Relaxed point defects in HgZn3S4 (Pmn21)

Each is one defect in a periodic cell, named by the atoms that it adds and removes. Nearby atoms may have rearranged, and its site needn't be the most stable one. Unless it was free, the lattice is the bulk crystal's, which may come from another functional.

As in place of one S atom (AsHg8S31Zn24, charge +1), relaxed in r2SCAN:
64
Lattice="7.7884 6.7392 -6.4004 7.7884 -6.7392 -6.4004 -7.7884 6.7392 -6.4004" pbc="T T T"
S 5.894 4.439 -16.903
S 9.667 4.453 -16.88
Zn 7.771 5.425 -15.99
S 2.056 2.279 -13.755
S 5.697 2.305 -13.68
S 9.878 2.304 -13.706
S 7.785 5.393 -13.66
S 2.067 9.059 -13.682
S 3.872 5.658 -13.455
Zn 1.899 4.48 -12.952
Zn 9.773 4.464 -12.857
Zn 3.902 7.91 -12.869
Hg 0.035 1.071 -12.778
Zn 3.868 1.189 -12.785
Zn 11.704 1.194 -12.807
Zn 5.799 4.472 -12.842
Zn 1.921 11.203 -12.802
Hg 7.793 1.23 -12.737
S -1.062 4.271 -10.614
As 1.357 4.277 -10.609
S 5.937 -2.323 -10.523
S 9.636 -2.299 -10.51
S 3.878 1.281 -10.459
S 11.743 1.405 -10.486
S 5.832 4.431 -10.494
S 9.572 4.413 -10.517
S 3.877 8.062 -10.528
S -0.025 7.99 -10.263
S 0.014 0.886 -10.245
S 7.791 1.138 -10.228
Zn 7.775 -1.146 -9.749
Hg 11.666 -1.009 -9.605
Zn 1.875 2.148 -9.599
Zn -1.791 2.208 -9.648
Zn 5.816 2.263 -9.607
Zn 9.755 2.271 -9.595
Zn 7.704 5.538 -9.632
Zn -1.995 9.064 -9.596
Zn 1.961 9.061 -9.631
Hg 3.935 -1.094 -9.51
Hg 3.951 5.805 -9.486
Zn 0.155 5.946 -9.347
S 7.799 -1.236 -7.441
S 5.759 -4.462 -7.315
S -2.046 2.309 -7.335
S 2.056 2.26 -7.274
S 5.717 2.302 -7.287
S 7.769 5.411 -7.303
S -0.006 5.512 -7.145
S 3.978 -1.137 -6.95
S -3.904 5.653 -7.008
S 3.866 5.653 -7.009
Zn 5.988 -2.298 -6.486
Hg -0.017 1.061 -6.399
Zn 3.906 1.138 -6.44
Hg 7.789 1.079 -6.418
Zn -1.958 4.444 -6.448
Zn 1.938 4.424 -6.433
Zn 5.828 4.454 -6.43
S 3.899 1.302 -4.106
S -0.018 1.053 -3.857
Zn 1.91 2.277 -3.27
Zn -1.93 2.266 -3.243
Hg 3.49 -0.886 -3.034

As in place of one S atom (AsHg8S31Zn24, charge +3), loosely relaxed in r2SCAN:
64
Lattice="7.7884 6.7392 -6.4004 7.7884 -6.7392 -6.4004 -7.7884 6.7392 -6.4004" pbc="T T T"
S 5.909 4.386 -16.909
S 9.675 4.383 -16.909
Zn 7.792 4.978 -15.876
Hg 3.87 5.555 -15.894
S 2.099 2.248 -13.816
S 5.763 2.3 -13.704
S 9.823 2.299 -13.699
S 7.791 5.422 -13.678
S 2.032 9.068 -13.709
S 3.894 5.637 -13.384
Zn 1.976 4.383 -13.02
Zn 3.913 1.196 -12.88
Zn 11.675 1.193 -12.88
Hg 7.791 1.076 -12.788
Zn 5.831 4.442 -12.823
Zn 9.752 4.444 -12.822
Zn 3.799 7.885 -12.803
Zn 1.902 11.224 -12.845
Hg -0.001 1.213 -12.652
S -1.662 4.17 -10.626
S 1.657 4.155 -10.62
S 5.957 -2.315 -10.509
S 9.633 -2.319 -10.509
S 4.022 1.195 -10.529
S 11.586 1.191 -10.526
S 5.984 4.367 -10.49
S 9.604 4.374 -10.49
S 3.863 8.003 -10.499
As -0.009 2.556 -10.439
S 7.807 1.01 -10.265
S 0.005 7.789 -10.282
Zn 7.798 -1.223 -9.628
Zn 5.946 2.194 -9.618
Zn 9.666 2.201 -9.623
Zn 0.002 5.63 -9.556
Zn 7.792 5.58 -9.606
Zn -1.93 8.953 -9.615
Zn 1.939 8.951 -9.611
Hg 3.924 -1.181 -9.501
Hg 4.292 5.825 -9.426
Zn -2.667 2.512 -9.337
Zn 2.708 2.522 -9.347
S 5.694 -4.486 -7.423
S 7.79 -1.338 -7.304
S 5.77 2.329 -7.306
S 0.003 5.401 -7.295
S -2.125 2.306 -7.198
S 2.139 2.309 -7.213
S 7.795 5.583 -7.248
S 3.896 -1.096 -6.99
S -3.895 5.648 -7
S 3.905 5.643 -6.997
Zn 5.81 -2.351 -6.625
Hg 0.01 1.089 -6.493
Hg 7.798 1.047 -6.435
Zn 3.997 1.15 -6.403
Zn -1.947 4.494 -6.409
Zn 1.954 4.49 -6.409
Zn 5.901 4.485 -6.444
S 3.935 1.262 -4.097
S 0.007 1.055 -3.95
Zn -1.92 2.255 -3.329
Zn 1.932 2.253 -3.321
Hg 3.512 -0.916 -3.029

As in place of one S atom (AsHg8S31Zn24, atomic moments summing to 0.7 μB), loosely relaxed in r2SCAN:
64
Lattice="7.7884 6.7392 -6.4004 7.7884 -6.7392 -6.4004 -7.7884 6.7392 -6.4004" pbc="T T T"
S 5.93 4.41 -16.919
S 9.622 4.431 -16.913
Zn 7.763 5.421 -15.964
S 2.04 2.303 -13.734
S 5.73 2.316 -13.706
S 9.842 2.317 -13.708
S 7.786 5.444 -13.655
S 2.052 9.057 -13.702
S 3.885 5.665 -13.448
Zn 3.867 1.203 -12.851
Zn 11.705 1.203 -12.855
Zn 1.928 11.227 -12.862
Hg 7.786 1.098 -12.795
Zn 1.954 4.44 -12.848
Zn 5.815 4.476 -12.831
Zn 9.759 4.475 -12.834
Zn 3.872 7.915 -12.811
Hg -0.01 1.065 -12.632
S 5.954 -2.297 -10.495
S 9.616 -2.304 -10.495
S 3.959 1.305 -10.512
S 11.608 1.3 -10.513
S -1.834 4.406 -10.503
S 1.847 4.423 -10.503
S 5.953 4.441 -10.506
S 9.623 4.437 -10.508
S 3.884 8.039 -10.486
As -0.001 1.117 -10.162
S 7.784 1.072 -10.249
S -0.003 7.808 -10.246
Zn 7.788 5.583 -9.659
Zn 7.787 -1.178 -9.608
Hg 3.894 -1.075 -9.594
Hg 11.673 -1.081 -9.593
Zn -2.067 2.251 -9.598
Zn 2.04 2.258 -9.613
Zn 5.877 2.281 -9.636
Zn 9.688 2.279 -9.633
Zn 0.004 5.541 -9.628
Hg -3.889 5.628 -9.579
Hg 3.891 5.643 -9.579
Zn -1.946 8.984 -9.631
Zn 1.936 8.996 -9.635
S 5.745 -4.437 -7.337
S 7.787 -1.302 -7.277
S -2.103 2.337 -7.262
S 2.109 2.342 -7.266
S 5.737 2.314 -7.304
S 0 5.44 -7.294
S 7.788 5.456 -7.34
S 3.903 -1.077 -7.046
S -3.904 5.673 -7.039
S 3.905 5.675 -7.039
Zn 5.859 4.485 -6.468
Zn 5.833 -2.3 -6.449
Hg 7.788 1.089 -6.399
Hg 0.01 1.16 -6.442
Zn 3.916 1.176 -6.412
Zn -1.961 4.501 -6.42
Zn 1.963 4.501 -6.419
S 3.901 1.283 -4.085
S -0.001 1.089 -3.887
Zn -1.934 2.271 -3.252
Zn 1.934 2.265 -3.246

As in place of one S atom (AsHg8S31Zn24, charge +2, atomic moments summing to 0.6 μB), relaxed in r2SCAN:
64
Lattice="7.7884 6.7392 -6.4004 7.7884 -6.7392 -6.4004 -7.7884 6.7392 -6.4004" pbc="T T T"
S 5.918 4.424 -16.886
S 9.664 4.431 -16.877
Zn 7.787 5.429 -15.988
S 2.046 2.305 -13.728
S 5.698 2.295 -13.686
S 9.87 2.302 -13.704
S 7.787 5.405 -13.666
S 2.073 9.062 -13.684
S 3.874 5.657 -13.446
Zn 1.886 4.528 -13.018
Zn 5.806 4.466 -12.868
Zn 9.766 4.466 -12.861
Zn 3.897 7.906 -12.867
Zn 3.863 1.203 -12.781
Zn 11.694 1.202 -12.799
Zn 1.928 11.2 -12.796
Hg 7.794 1.238 -12.733
S -1.104 4.22 -10.673
As 1.207 4.161 -10.686
S 5.921 -2.306 -10.525
S 9.636 -2.285 -10.52
S 3.847 1.333 -10.453
S 11.732 1.38 -10.481
S 5.909 4.405 -10.522
S 9.608 4.406 -10.521
S 3.884 8.049 -10.524
S 0.01 0.897 -10.268
S -0.005 7.94 -10.293
S 7.786 1.135 -10.231
Zn 7.769 -1.142 -9.769
Hg 11.678 -1.034 -9.603
Zn -1.828 2.149 -9.611
Zn 5.818 2.257 -9.598
Zn 9.751 2.263 -9.596
Zn 7.758 5.53 -9.639
Zn -1.977 9.042 -9.596
Zn 1.967 9.04 -9.618
Hg 3.909 -1.074 -9.54
Zn 1.859 2.082 -9.499
Hg 4.239 5.869 -9.427
Zn -0.128 5.938 -9.325
S 7.773 -1.217 -7.46
S 5.744 -4.455 -7.317
S -2.048 2.307 -7.319
S 5.701 2.318 -7.284
S 7.777 5.396 -7.307
S 2.043 2.254 -7.228
S -0.013 5.494 -7.155
S 3.947 -1.112 -6.978
S -3.91 5.669 -6.998
S 3.881 5.66 -7.002
Zn 5.933 -2.27 -6.575
Hg 7.781 1.113 -6.473
Hg 7.797 -5.696 -6.429
Hg -0.041 1.046 -6.358
Zn 3.911 1.143 -6.417
Zn -1.98 4.442 -6.441
Zn 1.955 4.427 -6.437
Zn 5.839 4.457 -6.404
S 3.897 1.309 -4.088
S -0.01 1.06 -3.83
Zn 1.913 2.301 -3.263
Zn -1.93 2.288 -3.25
Hg 3.478 -0.88 -3.022

As in place of one S atom (AsHg8S31Zn24, charge -1), loosely relaxed in r2SCAN:
64
Lattice="7.7884 6.7392 -6.4004 7.7884 -6.7392 -6.4004 -7.7884 6.7392 -6.4004" pbc="T T T"
S 5.96 4.441 -16.895
S 9.613 4.438 -16.89
Zn 7.786 5.573 -16.008
Hg 3.898 5.655 -15.991
S 2.058 2.285 -13.704
S 5.737 2.358 -13.693
S 9.838 2.359 -13.692
S 7.791 5.473 -13.679
S 2.067 9.072 -13.704
S 3.886 5.659 -13.445
Hg 7.785 0.893 -12.857
Zn 1.957 4.455 -12.874
Hg 0.001 1.098 -12.768
Zn 3.929 1.196 -12.837
Zn 11.647 1.196 -12.841
Zn 5.839 4.493 -12.83
Zn 9.741 4.492 -12.827
Zn 3.867 7.896 -12.814
Zn 1.937 11.226 -12.824
S -1.838 4.418 -10.557
S 1.837 4.42 -10.558
S 5.933 -2.324 -10.466
S 9.646 -2.321 -10.468
S 3.905 1.309 -10.496
S 11.674 1.306 -10.501
S 9.632 4.449 -10.49
S 5.941 4.451 -10.493
S 3.878 8.03 -10.483
S 0 7.843 -10.302
S -0.001 1.094 -10.225
S 7.789 1.107 -10.229
Zn 7.789 -1.159 -9.66
Zn -0.003 5.58 -9.671
Hg 3.89 -1.085 -9.593
Zn -1.957 2.284 -9.63
Zn 1.956 2.285 -9.632
Zn 5.863 2.279 -9.64
Zn 9.718 2.276 -9.641
Hg -3.85 5.625 -9.564
Hg 3.846 5.626 -9.562
Zn 7.787 5.573 -9.642
Zn -1.926 9.014 -9.612
Zn 1.928 9.011 -9.61
S 5.732 -4.453 -7.301
S 7.789 -1.3 -7.31
S -2.109 2.277 -7.298
S 2.112 2.277 -7.301
S 5.721 2.33 -7.303
As 0.001 5.334 -7.333
S 7.791 5.45 -7.304
S 3.903 -1.081 -7.05
S -3.933 5.67 -7.03
S 3.934 5.668 -7.025
Zn 5.833 -2.283 -6.473
Hg 7.79 1.11 -6.433
Hg 0.003 1.166 -6.422
Zn 3.922 1.155 -6.413
Zn -1.985 4.468 -6.415
Zn 1.986 4.468 -6.416
Zn 5.855 4.486 -6.427
S 3.912 1.292 -4.08
S 0 1.087 -3.861
Zn -1.949 2.253 -3.23
Zn 1.949 2.254 -3.233
